Relaxed surfaces of Nd2Ir2O7 (Cmc21)

Miller indices refer to the conventional cell with roughly a = 3.9 Å, b = 25.9 Å, c = 5.5 Å. A slab's termination, or an adsorbate's site, needn't be the most stable one. Unless it was free, the lattice is the bulk crystal's, which may come from another functional.

A (010) slab (4 Ir, 4 Nd and 14 O atoms, net moment 5.6 μB), relaxed in r2SCAN with the first 8 atoms held:
22
Lattice="3.9453 0 0 0 5.5281 0 0 0 27.5955" pbc="T T F"
O 0 3.988 11.991
Ir 1.973 4.113 12.296
Nd 0 1.531 12.389
O 1.973 0.363 13.201
O 1.973 3.157 14.028
O 0 1.462 14.859
Ir 1.973 1.337 14.977
O 1.973 5.328 16.188
O 1.973 0.161 8.119
O 1.973 3.054 8.637
Nd 0 4.371 9.156
Ir 1.973 1.376 9.523
O 0 1.241 9.826
O 1.973 5.09 10.554
O 1.973 2.336 11.312
Nd 0 3.881 15.915
O 1.973 2.455 16.631
O 0 5.03 18.11
Nd 1.973 0.853 18.385
Ir 0 3.406 19.159
O 1.973 3.5 19.198
O 0 1.642 19.718

A (111) slab (16 Ir, 16 Nd and 56 O atoms, net moment 16.6 μB), relaxed in r2SCAN with the first 32 atoms held:
88
Lattice="6.7915 0 0 1.1459 13.0061 0 0 0 28.3717" pbc="T T F"
O 5.732 8.966 12.28
O 0.295 2.263 12.421
O 6.629 5.268 12.465
Ir 2.244 11.518 12.531
Nd 5.788 11.413 12.625
O 4.392 1.001 12.768
O 3.233 7.569 12.751
Ir 1.088 3.956 13.201
Nd 4.249 5.237 13.192
O 1.893 0.22 13.316
O 3.691 10.492 13.444
Nd 0.853 7.421 13.463
Ir 4.484 8.661 13.787
O 2.57 2.884 14.134
O 2.008 5.481 14.053
O 7.788 11.632 14.09
O 5.404 6.973 14.238
Ir 3.348 1.096 14.471
Nd 6.892 1.176 14.587
O 5.289 12.254 14.813
O 6.836 3.632 14.852
O 5.966 9.471 14.953
O 3.44 8.57 15.467
O 4.795 1.867 15.607
O 4.337 4.871 15.652
Ir 6.744 11.122 15.718
Nd 3.496 11.016 15.811
O 0.941 7.173 15.938
O 2.1 0.604 15.954
Ir 5.588 3.559 16.388
Nd 1.957 4.84 16.378
O 7.539 12.829 16.502
O 2.23 0.037 8.546
Nd 5.126 2.444 8.467
O 2.881 3.08 8.469
O 4.883 4.767 8.593
Ir 1.511 1.8 8.84
O 0.374 3.332 9.086
O 1.29 9.044 9.083
O 2.285 5.843 9.237
O 6.633 0.865 9.334
O 3.637 10.202 9.459
Nd 1.624 11.424 9.467
O 5.571 7.87 9.631
Ir 4.63 11.836 9.671
Ir 3.445 4.552 9.833
O 6.175 10.733 9.897
O 4.262 0.63 10.01
Nd 6.682 5.443 10.117
Nd 3.187 8.003 10.362
Ir 6.811 8.916 10.484
O 4.648 3.11 10.753
O 4.364 5.864 10.936
O 3.254 12.316 10.996
O 0.964 7.327 11.095
Ir 5.717 1.33 11.156
Nd 2.521 1.746 11.542
O 7.545 12.492 11.539
O 2.232 4.154 11.572
O 1.471 9.886 11.59
Nd 5.373 7.125 16.51
O 1.402 10.147 16.684
Ir 2.218 8.327 16.982
O 0.38 2.461 17.094
O 5.492 11.22 17.291
O 6.435 5.123 17.388
O 3.118 6.58 17.526
Ir 1.028 0.702 17.68
Nd 4.563 0.696 17.844
O 3.922 9.034 17.896
O 2.953 11.84 18.072
O 4.612 3.18 18.16
O 2.498 1.612 18.534
O 1.22 8.521 18.651
Ir 4.322 10.644 19.031
Nd 7.683 10.989 18.988
O 6.547 0.378 19.092
Ir 2.852 3.384 19.188
Nd 6.048 4.661 19.608
O 5.386 12.06 19.62
Nd 3.09 7.225 19.741
Ir 6.604 7.803 19.767
O 5.807 9.53 19.763
O 3.653 4.937 19.9
O 1.239 3.478 20.002
O 0.93 6.284 19.978
O 2.947 10.099 20.149
O 5.234 6.846 20.614

A (131) slab (16 Ir, 16 Nd and 56 O atoms, net moment 15.9 μB), relaxed in r2SCAN with the first 35 atoms held:
88
Lattice="6.7915 0 0 -3.3538 13.7762 0 0 0 27.2021" pbc="T T F"
Ir -1.12 5.799 11.522
O -0.742 11.883 11.493
Nd 2.041 7.048 11.808
O 3.524 10.887 11.784
O 1.025 9.419 11.92
O 1.935 0.847 12
Ir 1.14 2.724 12.095
Nd 4.684 2.774 12.227
O 0.362 4.541 12.181
Nd -1.355 9.11 12.578
Ir 0.036 13.312 12.619
O -0.2 7.086 12.703
Nd 3.58 13.187 12.686
O 4.628 5.102 13.053
O 3.196 8.495 13.228
Ir 2.276 10.241 13.179
O 1.483 12.102 13.27
O -0.107 1.902 13.425
O 2.587 3.211 13.379
O 4.185 1.015 13.777
O 2.129 6.123 14.117
O -1.211 13.061 14.162
Ir 3.38 4.676 14.53
O 3.758 10.76 14.502
Nd -0.251 5.925 14.817
O 1.232 9.764 14.793
O -1.266 8.296 14.928
O 3.081 13.5 15.009
Ir 5.64 1.601 15.104
Nd 2.392 1.651 15.236
O 4.862 3.418 15.189
Nd 3.145 7.987 15.587
Ir -2.255 12.189 15.628
O 4.3 5.963 15.711
Nd 1.288 12.064 15.694
O -0.918 7.494 7.761
O 0.355 1.279 8.425
O 1.459 4.108 8.366
O 1.65 8.747 8.633
Ir 0.599 7.214 8.7
O 4.477 1.888 8.85
Nd -0.707 3.574 8.837
O -0.986 12.009 8.836
Nd 4.064 8.329 8.972
O 1.379 13.006 8.977
O 3.285 10.548 9.109
O 2.456 6.463 9.241
Nd 2.591 0.595 9.555
Ir 5.827 0.604 9.568
Ir 2.728 4.55 9.591
Nd 0.966 10.765 9.821
O -0.069 5.896 9.883
O -1.182 9.645 10.126
Ir -2.155 11.389 10.151
O -2.958 13.194 10.339
O 4.531 4.53 10.408
O 2.521 2.917 10.637
O -0.311 2.291 10.71
O 4.393 7.322 11.082
O 4.576 0.467 11.259
O 2.356 3.969 16.009
O 0.344 2.099 16.314
Ir -0.077 9.031 16.288
O -0.83 10.919 16.254
O 0.999 7.33 16.367
O 4.685 0.629 16.651
O -1.343 13.611 16.716
O -0.207 4.977 17.042
O 3.378 11.997 17.397
Ir 1.072 3.55 17.531
O -1.249 8.073 17.52
Nd 4.39 4.246 17.651
O 3.471 9.366 17.741
O 2.706 2.161 17.793
Ir 2.035 10.613 18.012
Ir 3.331 0.278 18.184
Nd -0.021 0.663 18.224
O 0.638 12.099 18.194
O 0.627 9.419 18.385
O 2.093 4.864 18.503
Nd 0.569 6.664 18.541
Nd -1.417 11.058 18.458
O -0.36 2.975 18.675
Ir 4.106 7.638 18.697
O 5.058 6.074 19.148
O -1.524 13.329 19.272
O 4.655 0.699 19.359
O 2.602 7.574 19.612

A (041) slab (12 Ir, 12 Nd and 42 O atoms, net moment 12.7 μB), relaxed in r2SCAN with the first 26 atoms held:
66
Lattice="3.9453 0 0 -1.9726 16.9947 0 0 0 28.2404" pbc="T T F"
Ir 1.973 11.744 11.958
O 0 0.54 12.109
O 1.973 5.879 12.084
O 0 11.431 12.062
Ir 1.973 15.571 12.304
O 0 15.563 12.475
O 1.973 13.588 12.719
O 1.973 3.481 13.23
Nd 1.973 1.15 13.357
O 1.973 8.286 13.622
O 1.973 11.019 13.865
Nd 0 4.62 14.025
Nd 0 9.662 13.981
Nd 0 13.732 14.135
O 1.973 16.034 14.304
O 0 2.092 14.547
O 1.973 5.652 15.138
Ir 1.973 7.571 15.517
O 0 7.742 15.535
O 1.973 13.409 15.458
O 0 11.563 15.588
Ir 1.973 11.413 15.881
Ir 1.973 15.341 16.157
O 0 4.137 16.307
O 1.973 9.476 16.282
O 0 15.028 16.26
O 1.973 10.432 7.188
Ir 1.973 12.261 7.289
O 1.973 14.051 7.696
O 0 12.292 7.797
Ir 1.973 8.867 8.192
O 0 8.735 8.377
O 0 16.85 8.885
Nd 0 14.593 9.119
O 1.973 4.75 9.507
O 1.973 7.507 9.602
Nd 0 10.781 9.724
Nd 0 0.713 9.797
Nd 0 6.086 9.952
O 1.973 12.268 10.068
O 1.973 15.368 10.313
O 1.973 2.121 10.796
O 1.973 9.866 11.106
Ir 1.973 3.969 11.293
O 0 4.185 11.415
O 0 7.878 11.593
Ir 1.973 7.895 11.651
Ir 0 2.185 16.488
O 1.973 2.233 16.679
O 0 0.183 17.023
O 1.973 7.076 17.415
Nd 1.973 4.745 17.666
O 1.973 11.796 17.876
O 1.973 14.486 17.905
O 0 2.357 18.451
Nd 0 7.754 18.486
Nd 0 13.099 18.533
Nd 1.973 0.827 18.647
O 0 5.585 18.734
O 0 10.493 19.099
Ir 1.973 10.299 19.156
O 0 15.427 19.346
Ir 1.973 15.364 19.697
O 1.973 8.617 19.89
O 0 0.171 20.076
O 1.973 13.526 20.134
